Relaxed surfaces of Ag2NiAlF7 (Imma)

Miller indices refer to the conventional cell with roughly a = 7.3 Å, b = 10.2 Å, c = 7.7 Å. A slab's termination, or an adsorbate's site, needn't be the most stable one. Unless it was free, the lattice is the bulk crystal's, which may come from another functional.

A (010) slab with H added as an adsorbate (8 Ag, 4 Al, 28 F, 1 H and 4 Ni atoms, net moment 1 μB), relaxed in r2SCAN with the first 25 atoms held:
45
Lattice="7.1836 0 0 0 7.5976 0 0 0 24.423" pbc="T T F"
F 0.002 0.693 5.705
Ag 1.679 6.866 6.186
Ni 6.542 1.879 6.947
F 0.856 3.32 7.016
F 5.616 3.598 7.153
F 4.91 0.86 7.453
F 0.009 5.737 7.501
F 3.453 6.318 7.697
F 2.286 1.013 7.76
Al 7.031 4.158 8.228
Ag 3.484 3.959 8.275
Al 3.655 0.257 8.589
Ag 0.165 0.026 8.873
F 6.83 2.415 8.947
F 1.244 4.442 9.375
F 5.821 4.687 9.399
F 3.751 1.842 9.577
F 4.962 7.254 9.709
F 2.421 7.238 9.855
Ag 1.686 2.033 10.623
F 3.6 4.871 10.854
Ni 1.788 5.652 10.934
Ni 5.38 5.747 10.978
F 0.008 6.528 11.059
Ag 5.276 1.769 11.291
F 1.284 4.128 12.08
F 5.906 4.105 12.165
F 0.14 1.965 12.372
F 4.825 6.918 12.508
F 2.253 6.562 12.607
F 3.205 1.325 12.856
Ag 3.626 3.939 12.953
Al 0.107 3.571 13.359
Al 3.468 7.242 13.698
Ag 7.059 7.506 13.833
F 7.054 5.118 14.173
F 1.553 3.099 14.332
F 6.231 2.709 14.447
H 4.073 3.117 14.441
F 3.74 5.726 14.535
F 4.584 0.568 14.749
F 2.131 0.237 14.804
Ni 3.136 2.011 14.809
Ag 4.978 4.138 15.78
F 3.397 2.633 16.534

A (010) slab with H added as an adsorbate (8 Ag, 4 Al, 28 F, 1 H and 4 Ni atoms, net moment 1 μB), relaxed in r2SCAN with the first 25 atoms held:
45
Lattice="7.1836 0 0 0 7.5976 0 0 0 24.423" pbc="T T F"
F 0.002 0.693 5.705
Ag 1.679 6.866 6.186
Ni 6.542 1.879 6.947
F 0.856 3.32 7.016
F 5.616 3.598 7.153
F 4.91 0.86 7.453
F 0.009 5.737 7.501
F 3.453 6.318 7.697
F 2.286 1.013 7.76
Al 7.031 4.158 8.228
Ag 3.484 3.959 8.275
Al 3.655 0.257 8.589
Ag 0.165 0.026 8.873
F 6.83 2.415 8.947
F 1.244 4.442 9.375
F 5.821 4.687 9.399
F 3.751 1.842 9.577
F 4.962 7.254 9.709
F 2.421 7.238 9.855
Ag 1.686 2.033 10.623
F 3.6 4.871 10.854
Ni 1.788 5.652 10.934
Ni 5.38 5.747 10.978
F 0.008 6.528 11.059
Ag 5.276 1.769 11.291
F 6.018 4.17 12.074
F 1.382 4.133 12.183
F 0.158 1.956 12.317
F 2.221 6.795 12.463
F 4.839 6.933 12.574
F 3.32 1.388 13.072
Ag 3.749 3.707 13.054
Al 0.09 3.534 13.318
Ag 7.044 7.443 13.571
Al 3.417 7.249 13.682
F 5.926 2.798 14.179
F 7.142 5.094 14.188
F 1.337 2.9 14.438
F 3.463 5.639 14.355
F 1.931 0.171 14.743
F 4.362 0.345 15.031
Ni 2.791 1.763 15.239
Ag 5.283 4.721 15.537
F 3.671 3.192 15.885
H 2.35 1.613 16.571

A (010) slab with H added as an adsorbate (8 Ag, 4 Al, 28 F, 1 H and 4 Ni atoms, net moment 1 μB), relaxed in r2SCAN with the first 25 atoms held:
45
Lattice="7.1836 0 0 0 7.5976 0 0 0 24.423" pbc="T T F"
F 0.002 0.693 5.705
Ag 1.679 6.866 6.186
Ni 6.542 1.879 6.947
F 0.856 3.32 7.016
F 5.616 3.598 7.153
F 4.91 0.86 7.453
F 0.009 5.737 7.501
F 3.453 6.318 7.697
F 2.286 1.013 7.76
Al 7.031 4.158 8.228
Ag 3.484 3.959 8.275
Al 3.655 0.257 8.589
Ag 0.165 0.026 8.873
F 6.83 2.415 8.947
F 1.244 4.442 9.375
F 5.821 4.687 9.399
F 3.751 1.842 9.577
F 4.962 7.254 9.709
F 2.421 7.238 9.855
Ag 1.686 2.033 10.623
F 3.6 4.871 10.854
Ni 1.788 5.652 10.934
Ni 5.38 5.747 10.978
F 0.008 6.528 11.059
Ag 5.276 1.769 11.291
F 6.015 4.173 12.074
F 1.373 4.1 12.162
F 0.099 1.96 12.399
F 2.27 6.645 12.545
F 4.865 7.012 12.487
F 3.203 1.373 12.944
Ag 3.731 3.773 13.029
Al 0.075 3.57 13.325
Al 3.498 7.222 13.679
Ag 7.106 7.441 13.679
F 7.159 5.125 14.181
F 5.866 2.961 14.259
F 3.798 5.657 14.387
F 1.306 2.915 14.458
F 2.096 0.15 14.779
F 4.508 0.539 14.838
Ni 2.956 1.905 14.937
Ag 5.465 4.5 15.864
F 3.634 3.191 16.053
H 5.42 5.535 17.077

A (010) slab (8 Ag, 4 Al, 28 F and 4 Ni atoms), relaxed in r2SCAN with the first 25 atoms held:
44
Lattice="7.1836 0 0 0 7.5976 0 0 0 24.423" pbc="T T F"
F 0.002 0.693 5.705
Ag 1.679 6.866 6.186
Ni 6.542 1.879 6.947
F 0.856 3.32 7.016
F 5.616 3.598 7.153
F 4.91 0.86 7.453
F 0.009 5.737 7.501
F 3.453 6.318 7.697
F 2.286 1.013 7.76
Al 7.031 4.158 8.228
Ag 3.484 3.959 8.275
Al 3.655 0.257 8.589
Ag 0.165 0.026 8.873
F 6.83 2.415 8.947
F 1.244 4.442 9.375
F 5.821 4.687 9.399
F 3.751 1.842 9.577
F 4.962 7.254 9.709
F 2.421 7.238 9.855
Ag 1.686 2.033 10.623
F 3.6 4.871 10.854
Ni 1.788 5.652 10.934
Ni 5.38 5.747 10.978
F 0.008 6.528 11.059
Ag 5.276 1.769 11.291
F 6.011 4.16 12.057
F 1.369 4.143 12.202
F 0.161 1.958 12.337
F 2.23 6.711 12.514
F 4.836 6.962 12.534
F 3.236 1.387 12.965
Ag 3.754 3.777 13.037
Al 0.061 3.543 13.324
Ag 7.075 7.439 13.635
Al 3.44 7.244 13.683
F 5.877 2.786 14.152
F 7.043 5.082 14.212
F 3.607 5.665 14.409
F 1.317 2.943 14.462
F 2.025 0.205 14.761
F 4.449 0.486 14.895
Ni 2.947 1.923 14.968
Ag 5.271 4.531 15.723
F 3.593 3.107 16.211

A (010) slab (8 Ag, 4 Al, 28 F and 4 Ni atoms), relaxed in HSE06+D4 with the first 25 atoms held:
44
Lattice="7.1836 0 0 0 7.5976 0 0 0 24.423" pbc="T T F"
F 0.002 0.693 5.705
Ag 1.679 6.866 6.186
Ni 6.542 1.879 6.947
F 0.856 3.32 7.016
F 5.616 3.598 7.153
F 4.91 0.86 7.453
F 0.009 5.737 7.501
F 3.453 6.318 7.697
F 2.286 1.013 7.76
Al 7.031 4.158 8.228
Ag 3.484 3.959 8.275
Al 3.655 0.257 8.589
Ag 0.165 0.026 8.873
F 6.83 2.415 8.947
F 1.244 4.442 9.375
F 5.821 4.687 9.399
F 3.751 1.842 9.577
F 4.962 7.254 9.709
F 2.421 7.238 9.855
Ag 1.686 2.033 10.623
F 3.6 4.871 10.854
Ni 1.788 5.652 10.934
Ni 5.38 5.747 10.978
F 0.008 6.528 11.059
Ag 5.276 1.769 11.291
F 6.008 4.172 12.081
F 1.354 4.144 12.215
F 0.149 1.964 12.35
F 2.261 6.711 12.519
F 4.846 6.964 12.545
Ag 3.733 3.761 13.013
F 3.261 1.374 13.059
Al 0.055 3.539 13.342
Al 3.462 7.212 13.707
Ag 7.071 7.43 13.703
F 5.869 2.803 14.177
F 7.067 5.062 14.245
F 3.647 5.623 14.399
F 1.307 2.906 14.476
F 2.034 0.125 14.804
F 4.456 0.41 14.958
Ni 2.905 1.857 15.078
Ag 5.296 4.522 15.815
F 3.587 3.088 16.255

A (010) slab with H added as an adsorbate (8 Ag, 4 Al, 28 F, 1 H and 4 Ni atoms, net moment 1 μB), relaxed in HSE06+D4 with the first 25 atoms held:
45
Lattice="7.1836 0 0 0 7.5976 0 0 0 24.423" pbc="T T F"
F 0.002 0.693 5.705
Ag 1.679 6.866 6.186
Ni 6.542 1.879 6.947
F 0.856 3.32 7.016
F 5.616 3.598 7.153
F 4.91 0.86 7.453
F 0.009 5.737 7.501
F 3.453 6.318 7.697
F 2.286 1.013 7.76
Al 7.031 4.158 8.228
Ag 3.484 3.959 8.275
Al 3.655 0.257 8.589
Ag 0.165 0.026 8.873
F 6.83 2.415 8.947
F 1.244 4.442 9.375
F 5.821 4.687 9.399
F 3.751 1.842 9.577
F 4.962 7.254 9.709
F 2.421 7.238 9.855
Ag 1.686 2.033 10.623
F 3.6 4.871 10.854
Ni 1.788 5.652 10.934
Ni 5.38 5.747 10.978
F 0.008 6.528 11.059
Ag 5.276 1.769 11.291
F 1.285 4.132 12.09
F 5.901 4.123 12.189
F 0.129 1.984 12.393
F 4.83 6.92 12.513
F 2.276 6.572 12.607
F 3.228 1.334 12.876
Ag 3.619 3.975 12.996
Al 0.105 3.582 13.368
Al 3.484 7.252 13.7
Ag 7.062 7.518 13.912
F 7.099 5.13 14.18
F 1.55 3.092 14.339
F 6.21 2.761 14.465
H 4.094 3.161 14.457
F 3.76 5.74 14.542
F 2.155 0.237 14.82
F 4.596 0.569 14.762
Ni 3.136 2.013 14.844
Ag 5.028 4.192 15.89
F 3.426 2.676 16.553

A (010) slab with CO added as an adsorbate (8 Ag, 4 Al, 1 C, 28 F, 4 Ni and 1 O atoms), relaxed in r2SCAN with the first 25 atoms held:
46
Lattice="7.1836 0 0 0 7.5976 0 0 0 24.423" pbc="T T F"
F 0.002 0.693 5.705
Ag 1.679 6.866 6.186
Ni 6.542 1.879 6.947
F 0.856 3.32 7.016
F 5.616 3.598 7.153
F 4.91 0.86 7.453
F 0.009 5.737 7.501
F 3.453 6.318 7.697
F 2.286 1.013 7.76
Al 7.031 4.158 8.228
Ag 3.484 3.959 8.275
Al 3.655 0.257 8.589
Ag 0.165 0.026 8.873
F 6.83 2.415 8.947
F 1.244 4.442 9.375
F 5.821 4.687 9.399
F 3.751 1.842 9.577
F 4.962 7.254 9.709
F 2.421 7.238 9.855
Ag 1.686 2.033 10.623
F 3.6 4.871 10.854
Ni 1.788 5.652 10.934
Ni 5.38 5.747 10.978
F 0.008 6.528 11.059
Ag 5.276 1.769 11.291
F 6.021 4.173 12.047
F 1.391 4.066 12.136
F 0.075 1.973 12.429
F 4.856 6.991 12.502
F 2.281 6.619 12.563
F 3.19 1.361 12.925
Ag 3.756 3.796 13.027
Al 0.066 3.609 13.334
Ag 7.131 7.462 13.616
Al 3.499 7.224 13.689
F 0.06 5.196 14.085
F 5.841 3.062 14.274
F 3.791 5.671 14.444
F 1.297 2.935 14.469
F 2.106 0.17 14.794
F 4.509 0.568 14.832
Ni 2.955 1.937 14.89
Ag 5.297 4.591 16.033
F 3.603 3.205 16.065
C 6.612 5.726 16.993
O 0.233 6.402 17.401

A (011) slab (8 Ag, 4 Al, 28 F and 4 Ni atoms), relaxed in r2SCAN+U with the first 18 atoms held:
44
Lattice="7.1906 0 0 3.5953 6.2954 0 0 0 26.4072" pbc="T T F"
F 2.296 2.193 11.117
F 4.894 2.193 11.117
Ni 1.798 0.27 11.346
Ni 5.393 0.27 11.346
Al 3.595 3.418 11.346
Ag 7.191 3.418 11.346
F 4.894 4.642 11.575
F 9.487 4.642 11.575
F 7.191 6.046 12.032
F 3.595 3.157 13.148
F 1.299 0.572 13.259
F 5.892 0.572 13.259
F 7.191 2.788 13.636
Ag 3.595 1.124 14.376
Al 7.191 1.124 14.376
Ag 5.393 4.272 14.376
Ag 8.988 4.272 14.376
F 3.595 5.756 15.115
F 8.581 5.204 7.25
F 5.792 5.206 7.254
F 3.597 1.141 7.691
Ag 3.586 5.748 8.202
Al 7.189 5.675 8.226
Ag 1.751 2.348 8.516
Ag 5.438 2.356 8.512
F 7.191 3.895 8.958
F 5.914 6.199 9.476
F 8.468 6.196 9.475
F 3.595 3.695 9.551
F 7.191 0.805 10.624
F 1.326 1.689 15.468
F 5.864 1.689 15.468
F 7.191 5.437 15.617
F 5.847 3.91 17.062
F 8.533 3.91 17.064
F 3.595 2.586 17.163
Ni 1.748 1.992 17.37
Ni 5.442 1.992 17.37
Al 7.19 5.134 17.464
Ag 3.593 5.209 17.53
F 2.28 0.106 17.616
F 4.908 0.107 17.619
F 7.19 1.455 17.99
F 7.189 4.69 19.095

A (110) slab (16 Ag, 8 Al, 56 F and 8 Ni atoms), relaxed in r2SCAN+U with the first 38 atoms held:
88
Lattice="7.2497 0 0 -0.716 12.9439 0 0 0 26.0915" pbc="T T F"
F 5.123 5.024 11.072
F 1.14 11.496 11.072
F 3.641 2.895 11.177
F -0.341 9.367 11.177
Ag 0.091 0.056 11.584
Ag 3.715 0.056 11.584
Ni 1.724 3.292 11.584
Al 5.349 3.292 11.584
Ag -0.267 6.528 11.584
Ag 3.357 6.528 11.584
Al 1.366 9.764 11.584
Ni 4.991 9.764 11.584
F -0.193 3.689 11.991
F 3.074 10.161 11.991
F 5.575 1.559 12.097
F 1.592 8.031 12.097
F 1.709 1.705 12.802
F 4.976 8.177 12.802
F 2.164 4.574 13.046
F 5.431 11.046 13.046
F 4.93 3.687 13.289
F 0.947 10.159 13.289
F 3.318 0.17 13.995
F 6.585 6.642 13.995
F 4.016 6.28 14.1
F 0.034 12.752 14.1
Al 1.874 1.153 14.507
Ag 5.498 1.153 14.507
Ag -0.118 4.389 14.507
Ni 3.507 4.389 14.507
Ag 1.516 7.625 14.507
Al 5.14 7.625 14.507
Ni -0.476 10.861 14.507
Ag 3.149 10.861 14.507
F 2.998 2.498 14.914
F 6.264 8.97 14.914
F 0.429 2.136 15.02
F 3.696 8.608 15.02
F 1.634 9.066 7.347
F 4.647 7.975 7.51
Ag 6.767 8.661 7.744
F 1.468 1.003 7.824
F 3.69 10.638 8.081
F 6.135 11.132 8.126
F 0.863 3.748 8.222
F 3.216 4.519 8.25
F 0.26 6.138 8.342
Ag 1.206 11.484 8.345
F 6.063 0.529 8.413
Ni 3.141 8.714 8.564
Ni 0.097 2.003 8.732
Ag 3.338 2.129 8.672
Al 1.696 5.248 8.713
Al 4.697 11.875 8.758
Ag 5.146 6.17 8.877
F 2.585 6.772 8.989
F 3.182 12.758 9.181
F 5.836 2.856 9.858
F 1.821 9.378 9.909
F 4.452 8.509 10.133
F 1.214 1.89 10.308
F 1.578 4.944 10.436
F 5.003 11.484 10.431
F 2.011 5.172 15.581
F 5.404 11.775 15.721
F 0.978 10.668 15.785
F 4.871 4.296 15.951
F 2.072 0.559 16.24
F 5.262 7.024 16.18
F 1.576 7.228 17.043
F 3.316 11.76 17.063
Ag 3.813 2.457 17.345
Al 1.716 5.471 17.271
Ni 1.363 11.723 17.324
Ag 6.892 2.696 17.361
F -0.021 5.363 17.353
Al 5.07 11.931 17.433
Ni 5.221 5.591 17.58
F 1.781 3.745 17.707
F 5.494 0.676 17.757
Ag 3.545 8.549 17.777
F -0.471 12.164 17.875
F 3.244 5.732 18.033
Ag -0.24 8.672 18.194
F 5.034 10.419 18.245
F 1.516 10.088 18.351
F 5.287 3.857 18.531
F 5.44 7.181 18.732

A (211) slab (16 Ag, 8 Al, 56 F and 8 Ni atoms), relaxed in r2SCAN+U with the first 33 atoms held:
88
Lattice="7.2497 0 0 -2.9678 12.2361 0 0 0 26.6889" pbc="T T F"
F -1.202 5.688 11.151
F 2.635 9.43 11.217
F -0.242 3.401 11.385
F 0.701 7.818 11.387
F 4.439 3.77 11.466
F 6.174 0.685 12.035
F 1.69 1.58 12.244
Ag 2.259 4.388 12.385
Al 5.884 4.388 12.385
Ag 0.775 10.506 12.385
Ag 4.4 10.506 12.385
F 2.827 7.197 12.526
F -1.657 8.091 12.736
F 0.079 5.007 13.305
F 3.817 0.959 13.384
F 4.76 5.376 13.386
F 5.719 3.088 13.619
F -1.085 11.582 13.554
Al 2.109 1.113 13.931
Ni 5.734 1.113 13.931
Ag 0.625 7.231 13.931
Ni 4.25 7.231 13.931
F 2.781 11.374 14.243
F 2.336 2.88 14.309
F 0.402 1.267 14.479
F 3.741 9.087 14.477
F 1.172 9.455 14.558
F 2.908 6.371 15.127
F -1.577 7.266 15.336
Ag 0.476 3.956 15.477
Ag 4.101 3.956 15.477
Ag -1.008 10.074 15.477
Al 2.617 10.074 15.477
F 2.047 8.204 6.636
F 5.433 0.584 7.049
F 0.16 2.123 7.291
F 2.102 4.091 7.774
Ni 0.611 8.179 7.818
Ag 4.04 8.179 7.819
Al 5.745 2.042 7.88
Ni 2.014 2.15 7.948
F 5.757 3.803 8.01
F 2.024 0.171 8.103
F -0.013 9.991 8.076
F 3.979 2.179 8.262
F 4.704 10.36 8.41
Ag 2.466 11.045 8.738
F -0.849 7.352 8.776
Ag 3.868 4.718 9.21
Ag 0.368 4.764 9.234
F 1.938 8.149 9.204
Al -1.059 10.997 9.202
F 6.105 1.482 9.49
F 1.68 2.435 9.831
F 0.497 11.504 10.048
F 4.117 7.518 10.266
F 2.154 5.923 10.444
F -1.132 9.633 10.433
F -2.073 11.934 10.37
Ni -1.215 7.683 10.821
Ni 0.282 1.522 10.889
Ag 3.892 1.472 10.877
Al 2.414 7.683 10.872
F 2.474 0.633 15.664
F 5.16 1.614 15.752
F 5.923 4.954 16.332
F 4.084 10.669 16.432
F 0.521 6.705 16.456
F 1.576 11.1 16.464
F 2.436 8.734 16.591
Ag 0.197 0.851 16.965
Al -1.188 6.658 17.048
Ni 4.022 0.667 17.112
Ni 2.387 6.819 17.053
F 3.115 2.448 17.544
F 2.13 4.841 17.545
F 4.311 6.633 17.484
F -1.098 8.377 17.621
F 5.59 1.234 18.262
F -0.015 11.799 18.323
Ag 5.942 3.545 18.515
F -0.759 5.838 18.544
Ag 4.033 9.003 18.465
Ag 0.843 9.708 18.504
Al 2.477 3.58 18.645
F 2.064 7.755 18.817
F 1.027 2.977 19.202
F 3.693 3.971 19.698

A (141) slab (20 Ag, 10 Al, 70 F and 10 Ni atoms), relaxed in r2SCAN+U with the first 43 atoms held:
110
Lattice="10.462 0 0 -4.6532 11.5894 0 0 0 25.5381" pbc="T T F"
Al 3.049 4.888 10.73
Al 8.28 4.888 10.73
Ag 0.722 10.682 10.73
Ni 5.953 10.682 10.73
F 1.891 3.519 11.049
F 8.768 3.21 11.16
F -1.405 8.883 11.413
F 4.346 3.899 11.491
F 9.996 0.803 11.552
F 2.18 8.989 11.724
F 4.635 9.572 11.745
Ag 2.904 1.447 11.861
Ni 8.135 1.447 11.861
Ag 0.578 7.242 11.861
Ag 5.809 7.242 11.861
F 6.983 4.911 11.977
F -1.024 5.494 11.998
F 6.275 2.09 12.17
F -3.19 10.584 12.231
F 2.56 5.6 12.309
F 2.849 11.273 12.562
F -0.735 10.964 12.673
Ag 0.433 3.801 12.992
Ni 5.664 3.801 12.992
Al -1.893 9.595 12.992
Al 3.338 9.595 12.992
F -3.051 8.227 13.311
F 3.826 7.917 13.422
F 8.768 2.001 13.675
F 5.054 5.511 13.814
F -0.596 8.607 13.753
F 1.891 2.107 13.986
F 4.346 2.691 14.007
Ag 0.289 0.36 14.123
Ag 5.52 0.36 14.123
Ag -2.038 6.155 14.123
Ni 3.193 6.155 14.123
F 2.041 9.618 14.239
F 4.496 10.202 14.26
F 1.332 6.798 14.432
F 6.983 3.702 14.493
F -2.382 10.308 14.571
F 2.56 4.392 14.824
F -2.929 11.1 7.231
F 0.442 4.579 7.3
F 4.241 0.194 7.376
F 1.287 7.548 7.387
Ag 6.027 9.556 7.484
F 2.801 10.884 7.503
Ag 8.698 3.652 7.601
Ag 0.684 9.732 7.588
F 7.236 1.856 7.839
F 2.268 1.959 7.938
F -1.673 7.21 7.916
F 4.593 7.96 7.873
F 9.63 1.392 8.109
Ni 1.914 3.835 8.283
Al 2.824 0.225 8.406
Ni 0.099 6.381 8.364
Al 8.182 0.484 8.472
Ag 6.009 6.555 8.827
F -1.319 10.136 9.011
F 3.608 4.005 9.164
Ag 2.786 8.372 9.245
F 4.567 10.82 9.263
F 7.135 4.4 9.422
F -0.85 4.945 9.507
F 1.743 5.498 9.505
Ag 5.599 2.53 9.647
Ni -1.875 8.328 9.598
F 1.479 0.238 9.687
F 0.116 7.862 9.656
F 3.89 0.886 9.779
Ag 0.3 2.357 9.876
F 6.697 8.99 9.886
F 7.43 0.75 10.05
F 4.018 6.307 10.353
F -2.592 6.613 10.375
F -1.014 4.113 14.904
Al 3.078 2.752 15.269
Al 8.295 2.795 15.319
Ni 0.757 8.458 15.273
F 3.487 0.996 15.511
Ag 6.06 8.98 15.545
F 7.173 1.322 15.581
F 3.877 6.74 15.873
F 0.13 10.195 15.985
F 9.59 1.736 16.059
F 7.33 6.954 16.212
F -0.514 7.324 16.382
Ag 2.911 10.732 16.374
F 1.813 2.713 16.525
F 4.285 3.243 16.482
Ni -1.666 10.923 16.465
F 2.129 8.417 16.747
F -3.594 11.489 16.689
F 7.749 3.451 16.849
Ag 5.877 4.948 16.796
Ag 5.474 1.215 17.221
Al -1.931 7.492 17.305
F 4.365 9.095 17.336
Ni 0.533 1.593 17.402
Al 3.588 7.505 17.398
F -2.248 9.158 17.365
F 3.732 0.164 18.035
F 5.009 6.772 18.078
Ag 1.241 4.779 18.249
F 2.486 6.579 18.361
F 0.196 2.922 18.65
F -1.829 6.667 18.713

A (010) slab (12 Ag, 6 Al, 42 F and 6 Ni atoms), relaxed in r2SCAN+U with the first 28 atoms held:
66
Lattice="7.1906 0 0 0 7.5993 0 0 0 29.4584" pbc="T T F"
F 1.299 4.356 12.219
F 5.892 4.356 12.219
F 2.296 7.043 12.219
F 4.894 7.043 12.219
F 3.595 1.594 12.454
F 0 2.205 12.454
Ag 0 0 13.334
Al 3.595 0 13.334
Al 0 3.8 13.334
Ag 3.595 3.8 13.334
F 0 5.394 14.214
F 3.595 6.005 14.214
F 2.296 0.557 14.448
F 4.894 0.557 14.448
F 1.299 3.243 14.448
F 5.892 3.243 14.448
F 0 1.039 15.844
Ni 1.798 1.9 15.844
Ni 5.393 1.9 15.844
F 3.595 2.761 15.844
Ag 1.798 5.699 15.844
Ag 5.393 5.699 15.844
F 2.296 0.557 17.239
F 4.894 0.557 17.239
F 1.299 3.243 17.239
F 5.892 3.243 17.239
F 0 5.394 17.473
F 3.595 6.005 17.473
F 2.423 0.728 7.29
F 6.017 3.074 7.289
F 0.157 5.229 7.519
F 3.752 6.17 7.519
Ag 3.836 3.93 8.065
Ag 0.242 7.47 8.065
Al 3.52 0.029 8.418
Al 7.115 3.771 8.417
F 3.887 1.685 9.044
F 0.292 2.116 9.042
F 1.403 4.244 9.382
F 4.999 7.156 9.381
F 5.919 4.222 9.602
F 2.324 7.178 9.603
Ag 5.575 1.671 10.784
Ag 1.979 2.13 10.784
F 3.602 4.893 10.808
Ni 1.801 5.686 10.823
Ni 5.397 5.714 10.823
F 0.007 6.507 10.809
Ag 0.083 0.016 18.336
Ag 3.678 3.783 18.336
Al 0.02 3.815 18.364
Al 3.615 7.584 18.364
F 3.703 1.554 19.271
F 0.108 2.246 19.271
F 1.419 4.46 19.306
F 5.014 6.94 19.306
F 5.99 4.353 19.57
F 2.395 7.047 19.57
Ag 5.98 1.3 20.857
Ag 2.387 2.502 20.857
F 3.714 4.924 20.897
Ni 1.85 5.57 20.858
Ni 5.446 5.83 20.858
F 0.118 6.476 20.898
F 1.36 4.07 21.965
F 4.954 7.33 21.965

A (123) slab (20 Ag, 10 Al, 70 F and 10 Ni atoms), relaxed in r2SCAN+U with the first 41 atoms held:
110
Lattice="7.2497 0 0 -0.1813 17.5375 0 0 0 24.9351" pbc="T T F"
Al 2.408 5.921 10.7
Ag 6.033 5.921 10.7
Al 2.318 14.69 10.7
Ni 5.943 14.69 10.7
F 5.957 3.514 11.121
F 0.61 15.1 11.095
F 2.737 16.398 11.085
F 2.573 4.22 11.263
F -0.034 11.365 11.515
F 2.998 1.543 11.585
F 3.853 6.44 11.679
Ag 0.716 0.082 11.779
Ni 4.341 0.082 11.779
Ag 0.625 8.851 11.779
Ag 4.25 8.851 11.779
F 4.647 11.262 11.878
F 1.284 6.337 12.043
F 5.502 16.16 11.972
F 5.928 13.482 12.294
F 2.544 14.189 12.436
F 5.764 1.305 12.472
F 0.641 2.602 12.463
Ni 2.558 3.012 12.857
Al 6.183 3.012 12.857
Ag 2.467 11.781 12.857
Al 6.092 11.781 12.857
F 6.602 4.72 13.242
F 4.475 3.422 13.252
F 2.391 9.373 13.279
F 6.257 10.079 13.421
F 6.682 7.402 13.742
F 3.65 17.225 13.672
F 0.287 12.3 13.837
Ni 0.775 5.942 13.936
Ag 4.4 5.942 13.936
Ag 0.684 14.711 13.936
Ag 4.309 14.711 13.936
F 1.081 17.122 14.035
F 2.118 4.482 14.13
F 4.968 12.197 14.2
F 2.543 1.804 14.451
F 5.236 13.328 6.964
F 5.249 4.684 7.323
F 2.744 7.412 7.319
F 7.025 17.172 7.252
Ag 0.031 3.777 7.515
Ag 0.063 14.258 7.548
Ni 4.112 6.139 7.585
Ag 3.99 14.989 7.63
F 4.324 17.297 7.616
F 5.498 7.493 7.741
F 1.494 12.229 7.917
F 1.998 2.765 8.021
Ag 2.205 0.149 8.116
F 5.956 1.846 8.054
F 0.358 8.614 8.122
Al 6.059 0.114 8.512
Ag 3.786 12.298 8.474
Ni 2.267 8.82 8.582
Al 5.951 8.947 8.628
F 4.208 9.389 8.668
F 6.319 10.627 8.766
F 2.013 15.135 8.966
F 5.913 15.931 9.131
Ag 4.029 2.716 9.207
F 3.607 5.536 9.366
F 6.449 13.198 9.55
F 0.285 0.516 9.562
Ni 0.567 11.784 9.582
F 0.988 5.477 9.708
F 1.796 10.212 9.843
F 4.983 0.552 9.959
Ag 0.772 2.837 10
F 2.334 7.653 10.169
F 6.039 8.309 10.251
F 4.027 14.299 10.33
F 1.948 12.939 10.45
F 2.217 7.144 14.532
F 6.424 2.563 14.624
F 4.357 8.444 14.575
Ag 6.225 0.121 14.723
Al 2.691 0.1 15.049
Al 2.642 8.82 15.015
Ni 6.257 8.88 14.995
F 0.929 9.257 15.372
F 3.089 10.518 15.48
F 2.658 15.811 15.495
F 6.035 15.34 15.637
F 0.354 5.54 15.895
F 4.164 0.518 15.98
Ag 4.246 2.925 15.956
Ni 4.527 11.711 16.047
Ag 0.998 2.838 16.128
Ag 0.812 11.618 16.083
F 5.911 10.412 16.209
F 3.018 12.952 16.287
F 1.582 0.428 16.365
F 5.037 5.251 16.357
F 6.179 7.696 16.654
F 2.89 8.253 16.684
F 0.71 14.189 16.794
Ag 2.695 6.106 17.049
Al 6.389 6.056 16.974
F 5.8 12.937 17.013
Ni 2.581 14.666 17.015
F 2.613 3.963 17.22
Al 6.147 14.641 17.22
F 4.386 14.967 17.584
F 6.791 5.697 18.521
F 6.696 15.346 18.616
